Relaxed structures: P-6m2 InSe(0001) on Fm-3m ZrO2(111)

3 cells of InSe(0001) on 4 of ZrO2(111), with [1-100] along [10-1]; the film is strained by +3.0% and +3.0% in the plane and −2.1% along its normal. The learned potential PET-MAD placed the film on the substrate, for up to three pairs of terminations. DFT then relaxed up to 6 Å on each side of the interface, with the rest of the substrate held and the rest of the film rigid, and the same atoms of each slab alone.

The interface (24 In, 56 O, 24 Se and 28 Zr atoms), relaxed in r2SCAN+rVV10:
132
Lattice="7.1852 0 0 -3.5926 6.2226 0 0 0 67.2" pbc="T T F"
O 0.003 2.074 7.589
O 3.596 2.074 7.589
O -1.793 5.186 7.589
O 1.799 5.186 7.589
Zr 1.795 3.103 8.383
Zr 5.387 3.103 8.383
Zr -0.002 6.214 8.383
Zr 3.591 6.214 8.383
O 1.798 1.035 9.123
O 5.391 1.035 9.123
O 0.002 4.146 9.123
O 3.595 4.146 9.123
O -1.796 3.109 10.53
O 1.797 3.109 10.53
O -3.592 6.221 10.53
O 0.001 6.221 10.53
Zr 1.792 1.035 11.276
Zr 5.385 1.035 11.276
Zr -0.005 4.146 11.276
Zr 3.588 4.146 11.276
O 0.001 2.072 12.005
O 3.593 2.072 12.005
O -1.796 5.184 12.005
O 1.797 5.184 12.005
O 1.796 1.037 13.475
O 5.389 1.037 13.475
O 0 4.148 13.475
O 3.593 4.148 13.475
Zr 0 2.074 14.208
Zr 3.593 2.074 14.208
Zr -1.796 5.186 14.208
Zr 1.796 5.186 14.208
O 0 0 14.941
O 3.593 0 14.941
O -1.796 3.111 14.941
O 1.796 3.111 14.941
O 0 2.074 16.408
O 3.593 2.074 16.408
O -1.796 5.186 16.408
O 1.796 5.186 16.408
Zr 0 0 17.142
Zr 3.593 0 17.142
Zr -1.796 3.111 17.142
Zr 1.796 3.111 17.142
O 1.796 1.037 17.875
O 5.389 1.037 17.875
O 0 4.148 17.875
O 3.593 4.148 17.875
O 0 0 19.342
O 3.593 0 19.342
O -1.796 3.111 19.342
O 1.796 3.111 19.342
Zr 1.796 1.037 20.075
Zr 5.389 1.037 20.075
Zr 0 4.148 20.075
Zr 3.593 4.148 20.075
O 0 2.074 20.808
O 3.593 2.074 20.808
O -1.796 5.186 20.808
O 1.796 5.186 20.808
O 1.759 1.013 22.311
O 5.418 1.054 22.256
O -0.04 4.129 22.311
O 3.628 4.168 22.262
Zr -0.014 2.066 23.01
Zr 3.596 2.072 23.033
Zr -1.81 5.176 23.001
Zr 1.794 5.192 23.029
O 3.639 0.03 23.72
O 1.85 3.146 23.71
O 5.34 3.062 23.811
O 3.531 6.199 23.807
O 0.085 2.117 25.13
O -1.742 5.206 25.108
O 3.495 2.022 25.225
O 1.701 5.135 25.219
Zr 0.018 0.014 25.932
Zr -1.77 3.113 25.941
Zr 1.791 3.127 25.875
Zr -0.058 6.2 25.898
O 5.467 1.086 26.628
O 3.624 4.175 26.626
O 1.733 0.933 26.753
O -0.097 4.12 26.757
Se 4.58 0.262 29.633
Se 1.012 2.372 29.623
Se 4.625 4.419 29.657
In 6.999 0.283 30.814
In 3.398 2.348 30.832
In -0.179 4.419 30.847
In 6.997 0.278 33.617
In 3.405 2.349 33.624
In -0.186 4.423 33.627
Se 4.603 0.276 34.814
Se 1.01 2.35 34.814
Se 4.603 4.424 34.814
Se 6.999 0.29 37.894
Se 3.406 2.364 37.894
Se -0.187 4.439 37.894
In 2.209 0.29 39.093
In 5.801 2.365 39.093
In 2.209 4.439 39.093
In 2.209 0.285 41.886
In 5.802 2.36 41.886
In 2.209 4.434 41.886
Se 7 0.286 43.087
Se 3.407 2.36 43.087
Se -0.186 4.434 43.087
Se 4.604 0.28 46.163
Se 1.011 2.355 46.163
Se 4.604 4.429 46.163
In 6.999 0.281 47.362
In 3.406 2.355 47.362
In -0.186 4.429 47.362
In 6.998 0.276 50.154
In 3.406 2.35 50.154
In -0.187 4.424 50.154
Se 4.603 0.276 51.355
Se 1.01 2.35 51.355
Se 4.603 4.424 51.355
Se 6.999 0.29 54.435
Se 3.406 2.364 54.435
Se -0.187 4.439 54.435
In 2.209 0.29 55.635
In 5.801 2.365 55.635
In 2.209 4.439 55.635
In 2.214 0.284 58.429
In 5.807 2.359 58.429
In 2.214 4.433 58.429
Se 7.005 0.285 59.632
Se 3.412 2.36 59.632
Se -0.181 4.434 59.632

The strained slab of P-6m2 InSe(0001) alone (24 In and 24 Se atoms), relaxed in r2SCAN+rVV10:
48
Lattice="7.1852 0 0 -3.5926 6.2226 0 0 0 43.2" pbc="T T F"
Se 4.61 0.266 6.591
Se 1.018 2.34 6.592
Se 4.609 4.415 6.594
In 7.004 0.267 7.795
In 3.413 2.34 7.795
In -0.18 4.415 7.794
In 7 0.271 10.595
In 3.408 2.347 10.596
In -0.185 4.42 10.596
Se 4.605 0.272 11.79
Se 1.012 2.346 11.79
Se 4.605 4.42 11.79
Se 7.001 0.286 14.87
Se 3.408 2.361 14.87
Se -0.184 4.435 14.87
In 2.211 0.287 16.07
In 5.804 2.361 16.07
In 2.211 4.435 16.07
In 2.211 0.282 18.863
In 5.804 2.356 18.863
In 2.211 4.43 18.863
Se 7.002 0.282 20.064
Se 3.409 2.356 20.064
Se -0.184 4.43 20.064
Se 4.606 0.277 23.14
Se 1.013 2.351 23.14
Se 4.606 4.425 23.14
In 7.001 0.277 24.339
In 3.408 2.351 24.339
In -0.184 4.425 24.339
In 7.001 0.272 27.131
In 3.408 2.346 27.131
In -0.185 4.42 27.131
Se 4.605 0.272 28.332
Se 1.012 2.346 28.332
Se 4.605 4.42 28.332
Se 7.001 0.286 31.412
Se 3.408 2.361 31.412
Se -0.184 4.435 31.412
In 2.211 0.287 32.612
In 5.804 2.361 32.612
In 2.211 4.435 32.612
In 2.216 0.281 35.406
In 5.809 2.355 35.406
In 2.216 4.429 35.406
Se 7.007 0.282 36.609
Se 3.414 2.356 36.609
Se -0.179 4.43 36.609
